Relaxed crystal structures

Ta18PdGe11 (C2), relaxed in r2SCAN:
{"group": "C2", "cell": {"a": 11.996, "b": 9.624, "c": 10.305, "beta": 123.65}, "sites": [["Ta", "2a", 0, 0, 0], ["Ta", "2a", 0, 0.3371, 0], ["Ta", "4c", 0.0555, 0.6704, 0.8895], ["Ta", "4c", 0.0826, 0.4186, 0.331], ["Ta", "4c", 0.0841, 0.9173, 0.3342], ["Ta", "4c", 0.1119, 0.164, 0.7852], ["Ta", "4c", 0.1661, 0.8393, 0.6645], ["Ta", "4c", 0.1668, 0.5034, 0.6664], ["Ta", "4c", 0.2268, 0.163, 0.5541], ["Ta", "4c", 0.248, 0.4185, 0.997], ["Pd", "2b", 0, 0.296, 0.5], ["Ge", "2b", 0, 0.0421, 0.5], ["Ge", "4c", 0.0416, 0.6679, 0.4098], ["Ge", "4c", 0.122, 0.1687, 0.2559], ["Ge", "4c", 0.1664, 0.5355, 0.1658], ["Ge", "4c", 0.1701, 0.8012, 0.1702], ["Ge", "4c", 0.2125, 0.1694, 0.0821]]}

Ta18GaGe11 (C2), no spin, relaxed in r2SCAN:
{"group": "C2", "cell": {"a": 11.977, "b": 9.617, "c": 10.276, "beta": 123.46}, "sites": [["Ta", "2a", 0, 0, 0], ["Ta", "2a", 0, 0.3353, 0], ["Ta", "4c", 0.0555, 0.6687, 0.8892], ["Ta", "4c", 0.0833, 0.4175, 0.3328], ["Ta", "4c", 0.0834, 0.9178, 0.3339], ["Ta", "4c", 0.111, 0.1676, 0.7803], ["Ta", "4c", 0.1661, 0.8363, 0.6656], ["Ta", "4c", 0.1661, 0.5003, 0.6656], ["Ta", "4c", 0.2236, 0.1676, 0.5545], ["Ta", "4c", 0.2495, 0.4176, 0.9996], ["Ga", "2b", 0, 0.2994, 0.5], ["Ge", "2b", 0, 0.038, 0.5], ["Ge", "4c", 0.0436, 0.6674, 0.4104], ["Ge", "4c", 0.1223, 0.1675, 0.2557], ["Ge", "4c", 0.1667, 0.5344, 0.1666], ["Ge", "4c", 0.1678, 0.8016, 0.1679], ["Ge", "4c", 0.2121, 0.1676, 0.0793]]}

Ta18CdGe11 (C2), relaxed in r2SCAN:
{"group": "C2", "cell": {"a": 12.033, "b": 9.67, "c": 10.35, "beta": 123.94}, "sites": [["Ta", "2a", 0, 0, 0], ["Ta", "2a", 0, 0.3357, 0], ["Ta", "4c", 0.0548, 0.6729, 0.8907], ["Ta", "4c", 0.0841, 0.4211, 0.3278], ["Ta", "4c", 0.0841, 0.9173, 0.3341], ["Ta", "4c", 0.1126, 0.1582, 0.7864], ["Ta", "4c", 0.1691, 0.5102, 0.6686], ["Ta", "4c", 0.1686, 0.8363, 0.665], ["Ta", "4c", 0.2282, 0.1578, 0.5544], ["Ta", "4c", 0.248, 0.4187, 0.9968], ["Cd", "2b", 0, 0.2994, 0.5], ["Ge", "2b", 0, 0.0348, 0.5], ["Ge", "4c", 0.0408, 0.6688, 0.4082], ["Ge", "4c", 0.1205, 0.1689, 0.2553], ["Ge", "4c", 0.1657, 0.5355, 0.1632], ["Ge", "4c", 0.1724, 0.8025, 0.1726], ["Ge", "4c", 0.2127, 0.1701, 0.0809]]}

Ta18WGe11 (C2), relaxed in r2SCAN:
{"group": "C2", "cell": {"a": 12.018, "b": 9.671, "c": 10.303, "beta": 123.41}, "sites": [["Ta", "2a", 0, 0, 0], ["Ta", "2a", 0, 0.3346, 0], ["Ta", "4c", 0.0568, 0.6699, 0.8898], ["Ta", "4c", 0.0819, 0.4194, 0.333], ["Ta", "4c", 0.0829, 0.9167, 0.3311], ["Ta", "4c", 0.1129, 0.1603, 0.7804], ["Ta", "4c", 0.1656, 0.8402, 0.6651], ["Ta", "4c", 0.1693, 0.5023, 0.6687], ["Ta", "4c", 0.224, 0.1615, 0.5553], ["Ta", "4c", 0.2492, 0.9206, 0.9999], ["W", "2b", 0, 0.3074, 0.5], ["Ge", "2b", 0, 0.0396, 0.5], ["Ge", "4c", 0.043, 0.67, 0.4104], ["Ge", "4c", 0.1205, 0.1699, 0.2556], ["Ge", "4c", 0.1645, 0.534, 0.1663], ["Ge", "4c", 0.1679, 0.8004, 0.1672], ["Ge", "4c", 0.2111, 0.1708, 0.0797]]}

Ta18IrGe11 (C2), no spin, relaxed in r2SCAN:
{"group": "C2", "cell": {"a": 11.992, "b": 9.626, "c": 10.284, "beta": 123.32}, "sites": [["Ta", "2a", 0, 0, 0], ["Ta", "2a", 0, 0.3341, 0], ["Ta", "4c", 0.0564, 0.6653, 0.8888], ["Ta", "4c", 0.0814, 0.415, 0.332], ["Ta", "4c", 0.0834, 0.9148, 0.3329], ["Ta", "4c", 0.1127, 0.1645, 0.7835], ["Ta", "4c", 0.1655, 0.8372, 0.664], ["Ta", "4c", 0.1678, 0.4983, 0.6673], ["Ta", "4c", 0.226, 0.1616, 0.5552], ["Ta", "4c", 0.2487, 0.4168, 0.9967], ["Ir", "2b", 0, 0.2968, 0.5], ["Ge", "2b", 0, 0.0403, 0.5], ["Ge", "4c", 0.0421, 0.6658, 0.4106], ["Ge", "4c", 0.1217, 0.1666, 0.2564], ["Ge", "4c", 0.1666, 0.5319, 0.1669], ["Ge", "4c", 0.1661, 0.7978, 0.1666], ["Ge", "4c", 0.212, 0.1683, 0.0816]]}

Ta18RhGe11 (C2), no spin, relaxed in r2SCAN:
{"group": "C2", "cell": {"a": 11.985, "b": 9.62, "c": 10.285, "beta": 123.47}, "sites": [["Ta", "2a", 0, 0, 0], ["Ta", "2a", 0, 0.3352, 0], ["Ta", "4c", 0.0561, 0.6672, 0.889], ["Ta", "4c", 0.0819, 0.4162, 0.3325], ["Ta", "4c", 0.0838, 0.916, 0.3335], ["Ta", "4c", 0.1121, 0.1655, 0.7837], ["Ta", "4c", 0.1651, 0.8384, 0.6639], ["Ta", "4c", 0.1669, 0.4995, 0.6664], ["Ta", "4c", 0.226, 0.1633, 0.5548], ["Ta", "4c", 0.2487, 0.4176, 0.9971], ["Rh", "2b", 0, 0.2966, 0.5], ["Ge", "2b", 0, 0.043, 0.5], ["Ge", "4c", 0.0421, 0.6665, 0.4105], ["Ge", "4c", 0.1222, 0.1676, 0.2564], ["Ge", "4c", 0.1666, 0.5333, 0.1669], ["Ge", "4c", 0.1677, 0.799, 0.168], ["Ge", "4c", 0.2122, 0.1686, 0.0819]]}

Ta18AgGe11 (C2), relaxed in r2SCAN:
{"group": "C2", "cell": {"a": 12.014, "b": 9.644, "c": 10.331, "beta": 123.86}, "sites": [["Ta", "2a", 0, 0, 0], ["Ta", "2a", 0, 0.3371, 0], ["Ta", "4c", 0.0549, 0.6724, 0.8903], ["Ta", "4c", 0.0834, 0.4206, 0.3294], ["Ta", "4c", 0.0842, 0.918, 0.3342], ["Ta", "4c", 0.112, 0.1618, 0.7863], ["Ta", "4c", 0.1672, 0.8384, 0.6646], ["Ta", "4c", 0.1678, 0.5076, 0.6669], ["Ta", "4c", 0.2277, 0.1613, 0.5537], ["Ta", "4c", 0.2481, 0.4189, 0.9972], ["Ag", "2b", 0, 0.2978, 0.5], ["Ge", "2b", 0, 0.0395, 0.5], ["Ge", "4c", 0.0409, 0.6689, 0.4087], ["Ge", "4c", 0.1213, 0.1694, 0.2552], ["Ge", "4c", 0.1661, 0.5363, 0.1645], ["Ge", "4c", 0.1718, 0.8024, 0.1719], ["Ge", "4c", 0.2128, 0.1699, 0.0818]]}

Ta18HgGe11 (C2), relaxed in r2SCAN:
{"group": "C2", "cell": {"a": 12.037, "b": 9.675, "c": 10.352, "beta": 123.85}, "sites": [["Ta", "2a", 0, 0, 0], ["Ta", "2a", 0, 0.335, 0], ["Ta", "4c", 0.0549, 0.6716, 0.8907], ["Ta", "4c", 0.0835, 0.4201, 0.3269], ["Ta", "4c", 0.0841, 0.9161, 0.334], ["Ta", "4c", 0.113, 0.1566, 0.7865], ["Ta", "4c", 0.1691, 0.8346, 0.6655], ["Ta", "4c", 0.17, 0.51, 0.67], ["Ta", "4c", 0.2284, 0.1551, 0.5549], ["Ta", "4c", 0.2479, 0.4179, 0.9962], ["Hg", "2b", 0, 0.2994, 0.5], ["Ge", "2b", 0, 0.0318, 0.5], ["Ge", "4c", 0.0409, 0.6677, 0.4083], ["Ge", "4c", 0.1202, 0.1678, 0.2555], ["Ge", "4c", 0.1657, 0.5343, 0.163], ["Ge", "4c", 0.1714, 0.8015, 0.1719], ["Ge", "4c", 0.2124, 0.1697, 0.0804]]}

Ta18PtGe11 (C2), relaxed in r2SCAN:
{"group": "C2", "cell": {"a": 12, "b": 9.628, "c": 10.303, "beta": 123.5}, "sites": [["Ta", "2a", 0, 0, 0], ["Ta", "2a", 0, 0.336, 0], ["Ta", "4c", 0.0558, 0.6683, 0.8893], ["Ta", "4c", 0.082, 0.4171, 0.3304], ["Ta", "4c", 0.084, 0.9159, 0.3339], ["Ta", "4c", 0.1124, 0.1632, 0.7851], ["Ta", "4c", 0.1664, 0.8377, 0.6646], ["Ta", "4c", 0.1676, 0.502, 0.6675], ["Ta", "4c", 0.227, 0.1612, 0.5547], ["Ta", "4c", 0.2479, 0.4175, 0.9964], ["Pt", "2b", 0, 0.2954, 0.5], ["Ge", "2b", 0, 0.0391, 0.5], ["Ge", "4c", 0.0416, 0.6668, 0.4099], ["Ge", "4c", 0.1217, 0.1674, 0.2561], ["Ge", "4c", 0.1665, 0.5339, 0.1659], ["Ge", "4c", 0.1684, 0.7999, 0.1688], ["Ge", "4c", 0.2122, 0.1689, 0.0817]]}

Ta18MoGe11 (C2), relaxed in r2SCAN:
{"group": "C2", "cell": {"a": 12.011, "b": 9.665, "c": 10.3, "beta": 123.43}, "sites": [["Ta", "2a", 0, 0, 0], ["Ta", "2a", 0, 0.3353, 0], ["Ta", "4c", 0.0567, 0.6706, 0.8903], ["Ta", "4c", 0.0815, 0.4196, 0.3334], ["Ta", "4c", 0.083, 0.9173, 0.3315], ["Ta", "4c", 0.1129, 0.1605, 0.7814], ["Ta", "4c", 0.1655, 0.8411, 0.6647], ["Ta", "4c", 0.169, 0.5034, 0.6681], ["Ta", "4c", 0.2248, 0.1622, 0.5551], ["Ta", "4c", 0.2495, 0.921, 0.0001], ["Mo", "2b", 0, 0.309, 0.5], ["Ge", "2b", 0, 0.0419, 0.5], ["Ge", "4c", 0.0425, 0.6706, 0.41], ["Ge", "4c", 0.1205, 0.1704, 0.2555], ["Ge", "4c", 0.1645, 0.5345, 0.1666], ["Ge", "4c", 0.1689, 0.8009, 0.1682], ["Ge", "4c", 0.2115, 0.1712, 0.0805]]}

Ta18MoGe11 (P1), no spin, relaxed in r2SCAN:
{"group": "P1", "cell": {"a": 7.744, "b": 7.731, "c": 10.284, "alpha": 115.85, "beta": 115.61, "gamma": 78.9}, "sites": [["Ta", "1a", 0, 0, 0], ["Ta", "1a", 0.6813, 0.3464, 0.0056], ["Ta", "1a", 0.3866, 0.7366, 0.8939], ["Ta", "1a", 0.2698, 0.6315, 0.1112], ["Ta", "1a", 0.6714, 0.5075, 0.3399], ["Ta", "1a", 0.5132, 0.3498, 0.6695], ["Ta", "1a", 0.1713, 0.0081, 0.3364], ["Ta", "1a", 0.9992, 0.8369, 0.6675], ["Ta", "1a", 0.9889, 0.2583, 0.795], ["Ta", "1a", 0.7249, 0.0752, 0.2343], ["Ta", "1a", 0.3314, 0.0156, 0.6729], ["Ta", "1a", 0.9985, 0.6794, 0.3407], ["Ta", "1a", 0.6441, 0.7088, 0.6737], ["Ta", "1a", 0.3529, 0.3474, 0.3423], ["Ta", "1a", 0.1032, 0.3705, 0.5606], ["Ta", "1a", 0.6114, 0.9703, 0.4511], ["Ta", "1a", 0.3461, 0.184, 0.0134], ["Ta", "1a", 0.8338, 0.6763, 1.0032], ["Mo", "1a", 0.7575, 0.3663, 0.5539], ["Ge", "1a", 0.9619, 0.0469, 0.5035], ["Ge", "1a", 0.3795, 0.7269, 0.4125], ["Ge", "1a", 0.2892, 0.6399, 0.5935], ["Ge", "1a", 0.9647, 0.2973, 0.2611], ["Ge", "1a", 0.716, 0.0652, 0.7507], ["Ge", "1a", 0.6344, 0.713, 0.1739], ["Ge", "1a", 0.3202, 0.3826, 0.8463], ["Ge", "1a", 0.3675, 0.9816, 0.1708], ["Ge", "1a", 0.0145, 0.6217, 0.8167], ["Ge", "1a", 0.056, 0.3906, 0.0916], ["Ge", "1a", 0.6261, 0.9746, 0.9347]]}

Ta18AlGe11 (C2), relaxed in r2SCAN:
{"group": "C2", "cell": {"a": 11.981, "b": 9.622, "c": 10.282, "beta": 123.49}, "sites": [["Ta", "2a", 0, 0, 0], ["Ta", "2a", 0, 0.3353, 0], ["Ta", "4c", 0.0555, 0.6695, 0.8891], ["Ta", "4c", 0.0832, 0.4181, 0.3327], ["Ta", "4c", 0.0831, 0.9181, 0.3334], ["Ta", "4c", 0.1108, 0.1679, 0.7802], ["Ta", "4c", 0.1657, 0.5006, 0.6651], ["Ta", "4c", 0.1659, 0.8374, 0.6651], ["Ta", "4c", 0.2236, 0.1679, 0.5542], ["Ta", "4c", 0.2497, 0.4181, 0.9999], ["Al", "2b", 0, 0.2981, 0.5], ["Ge", "2b", 0, 0.0395, 0.5], ["Ge", "4c", 0.0434, 0.6681, 0.4103], ["Ge", "4c", 0.1225, 0.1679, 0.2556], ["Ge", "4c", 0.1666, 0.5349, 0.1665], ["Ge", "4c", 0.1684, 0.8021, 0.1683], ["Ge", "4c", 0.2121, 0.168, 0.0795]]}
